Relaxed structures: Pmmn Cu3Sn(001) on Fm-3m HoTe(100)

4 cells of Cu3Sn(001) on 5 of HoTe(100), with [100] along [011]; the film is strained by +0.5% and −1.4% in the plane and +0.7% along its normal. The learned potential PET-MAD placed the film on the substrate, for up to three pairs of terminations. DFT then relaxed up to 6 Å on each side of the interface, with the rest of the substrate held and the rest of the film rigid, and the same atoms of each slab alone.

The interface (72 Cu, 20 Ho, 24 Sn and 20 Te atoms), relaxed in r2SCAN+rVV10:
136
Lattice="4.3053 0 0 0 21.5265 0 0 0 40.32" pbc="T T F"
Te 0.009 4.272 7.328
Te 0.009 8.577 7.328
Te 0.009 12.883 7.328
Te 0.009 17.188 7.328
Te 0.009 21.493 7.328
Ho 2.161 2.12 8.018
Ho 2.161 6.425 8.018
Ho 2.161 10.73 8.018
Ho 2.161 15.036 8.018
Ho 2.161 19.341 8.018
Ho 0.009 4.268 10.434
Ho 0.009 8.573 10.434
Ho 0.009 12.878 10.434
Ho 0.009 17.184 10.434
Ho 0.009 21.489 10.434
Te 2.162 2.118 10.977
Te 2.162 6.424 10.977
Te 2.162 10.729 10.977
Te 2.162 15.034 10.977
Te 2.162 19.34 10.977
Te 0.005 8.592 13.743
Te 0.005 12.874 13.743
Te 0.004 4.286 13.804
Te 0.004 17.18 13.805
Te 0.003 21.497 13.886
Ho 2.155 2.138 14.014
Ho 2.157 6.448 13.959
Ho 2.158 10.733 13.951
Ho 2.157 15.019 13.96
Ho 2.155 19.33 14.014
Te 2.142 6.553 16.937
Te 2.142 14.922 16.938
Te 2.149 10.737 16.954
Te 2.136 2.218 17.064
Te 2.136 19.26 17.065
Ho 4.284 4.353 18.126
Ho 4.285 17.124 18.124
Ho 4.283 21.503 18.056
Ho 4.29 8.585 18.296
Ho 4.29 12.893 18.296
Sn 2.128 5.41 20.167
Sn 2.123 10.743 20.181
Sn 2.128 16.076 20.167
Sn 2.128 21.507 20.211
Cu 2.126 2.729 20.316
Cu 2.126 18.758 20.317
Cu 2.128 8.125 20.425
Cu 2.128 13.36 20.424
Cu 4.28 1.456 20.812
Cu 4.28 6.827 20.798
Cu 4.281 14.658 20.795
Cu 4.28 20.031 20.813
Cu 4.279 3.957 20.99
Cu 4.279 17.53 20.988
Cu 4.276 9.408 21.051
Cu 4.276 12.078 21.053
Cu 2.124 1.34 22.482
Cu 2.124 4.037 22.54
Cu 2.124 6.673 22.516
Cu 2.124 14.813 22.515
Cu 2.124 17.45 22.539
Cu 2.125 20.148 22.483
Cu 2.123 9.438 22.629
Cu 2.123 12.05 22.629
Cu 4.277 21.507 22.972
Cu 4.277 5.369 23.099
Cu 4.277 16.118 23.096
Cu 4.276 10.743 23.259
Sn 4.277 2.651 23.394
Sn 4.276 8.022 23.378
Sn 4.276 13.466 23.379
Sn 4.277 18.836 23.394
Sn 2.123 5.362 24.898
Sn 2.123 16.125 24.897
Sn 2.123 21.507 24.86
Sn 2.123 10.744 24.967
Cu 2.123 2.662 25.1
Cu 2.123 8.047 25.117
Cu 2.123 13.441 25.117
Cu 2.123 18.825 25.099
Cu 4.276 1.339 25.798
Cu 4.276 4.004 25.799
Cu 4.276 6.72 25.798
Cu 4.276 9.386 25.799
Cu 4.276 12.102 25.798
Cu 4.276 14.767 25.799
Cu 4.276 17.484 25.798
Cu 4.276 20.149 25.799
Cu 2.123 1.313 27.293
Cu 2.123 4.029 27.293
Cu 2.123 6.695 27.293
Cu 2.123 9.411 27.293
Cu 2.123 12.076 27.293
Cu 2.123 14.793 27.293
Cu 2.123 17.458 27.293
Cu 2.123 20.174 27.293
Cu 4.276 5.362 27.991
Cu 4.276 10.744 27.991
Cu 4.276 16.125 27.991
Cu 4.276 21.507 27.991
Sn 4.276 2.671 28.184
Sn 4.276 8.053 28.184
Sn 4.276 13.434 28.184
Sn 4.276 18.816 28.184
Sn 2.124 5.361 29.678
Sn 2.124 10.743 29.678
Sn 2.124 16.124 29.678
Sn 2.124 21.506 29.678
Cu 2.122 2.671 29.927
Cu 2.122 8.053 29.927
Cu 2.122 13.434 29.927
Cu 2.122 18.816 29.927
Cu 4.276 1.369 30.554
Cu 4.276 3.971 30.555
Cu 4.276 6.75 30.554
Cu 4.276 9.352 30.555
Cu 4.276 12.132 30.554
Cu 4.276 14.734 30.555
Cu 4.276 17.513 30.554
Cu 4.276 20.115 30.555
Cu 2.125 1.301 32.075
Cu 2.125 4.038 32.077
Cu 2.125 6.682 32.075
Cu 2.125 9.42 32.077
Cu 2.125 12.064 32.075
Cu 2.125 14.802 32.077
Cu 2.125 17.446 32.075
Cu 2.125 20.183 32.077
Cu 4.277 5.36 32.62
Cu 4.277 10.742 32.62
Cu 4.277 16.123 32.62
Cu 4.277 21.505 32.62
Sn 4.276 2.671 33.016
Sn 4.276 8.052 33.016
Sn 4.276 13.434 33.016
Sn 4.276 18.815 33.016

The strained slab of Pmmn Cu3Sn(001) alone (72 Cu and 24 Sn atoms), relaxed in r2SCAN+rVV10:
96
Lattice="4.3053 0 0 0 21.5265 0 0 0 25.92" pbc="T T F"
Sn 2.115 5.369 6.393
Sn 2.115 10.751 6.393
Sn 2.115 16.132 6.393
Sn 2.115 21.514 6.393
Cu 2.115 2.678 6.866
Cu 2.115 8.06 6.866
Cu 2.115 13.441 6.866
Cu 2.115 18.823 6.866
Cu 4.268 1.334 7.412
Cu 4.268 4.023 7.412
Cu 4.268 6.716 7.412
Cu 4.268 9.404 7.412
Cu 4.268 12.097 7.412
Cu 4.268 14.786 7.412
Cu 4.268 17.479 7.412
Cu 4.268 20.167 7.412
Cu 2.115 1.276 8.898
Cu 2.115 4.08 8.897
Cu 2.115 6.658 8.898
Cu 2.115 9.462 8.897
Cu 2.115 12.04 8.898
Cu 2.115 14.844 8.897
Cu 2.115 17.421 8.898
Cu 2.115 20.225 8.897
Cu 4.268 5.369 9.589
Cu 4.268 10.751 9.589
Cu 4.268 16.132 9.589
Cu 4.268 21.514 9.589
Sn 4.268 2.678 9.79
Sn 4.268 8.06 9.79
Sn 4.268 13.442 9.79
Sn 4.268 18.823 9.79
Sn 2.115 5.369 11.314
Sn 2.115 10.75 11.314
Sn 2.115 16.132 11.314
Sn 2.115 21.514 11.314
Cu 2.115 2.678 11.503
Cu 2.115 8.06 11.503
Cu 2.115 13.441 11.503
Cu 2.115 18.823 11.503
Cu 4.268 1.345 12.197
Cu 4.268 4.011 12.198
Cu 4.268 6.727 12.197
Cu 4.268 9.392 12.198
Cu 4.268 12.109 12.197
Cu 4.268 14.774 12.198
Cu 4.268 17.49 12.197
Cu 4.268 20.155 12.198
Cu 2.115 1.32 13.691
Cu 2.115 4.036 13.691
Cu 2.115 6.702 13.691
Cu 2.115 9.418 13.691
Cu 2.115 12.083 13.691
Cu 2.115 14.799 13.691
Cu 2.115 17.465 13.691
Cu 2.115 20.181 13.691
Cu 4.268 5.369 14.39
Cu 4.268 10.75 14.39
Cu 4.268 16.132 14.39
Cu 4.268 21.514 14.39
Sn 4.268 2.678 14.583
Sn 4.268 8.06 14.583
Sn 4.268 13.441 14.583
Sn 4.268 18.823 14.583
Sn 2.116 5.368 16.077
Sn 2.116 10.749 16.077
Sn 2.116 16.131 16.077
Sn 2.116 21.513 16.077
Cu 2.114 2.678 16.326
Cu 2.114 8.059 16.326
Cu 2.114 13.441 16.326
Cu 2.114 18.823 16.326
Cu 4.267 1.375 16.953
Cu 4.268 3.977 16.954
Cu 4.267 6.757 16.953
Cu 4.268 9.359 16.954
Cu 4.267 12.139 16.953
Cu 4.268 14.741 16.954
Cu 4.267 17.52 16.953
Cu 4.268 20.122 16.954
Cu 2.117 1.308 18.474
Cu 2.117 4.045 18.476
Cu 2.117 6.689 18.474
Cu 2.117 9.427 18.476
Cu 2.117 12.071 18.474
Cu 2.117 14.808 18.476
Cu 2.117 17.453 18.474
Cu 2.117 20.19 18.476
Cu 4.269 5.367 19.019
Cu 4.269 10.748 19.019
Cu 4.269 16.13 19.019
Cu 4.269 21.512 19.019
Sn 4.268 2.677 19.415
Sn 4.268 8.059 19.415
Sn 4.268 13.441 19.415
Sn 4.268 18.822 19.415
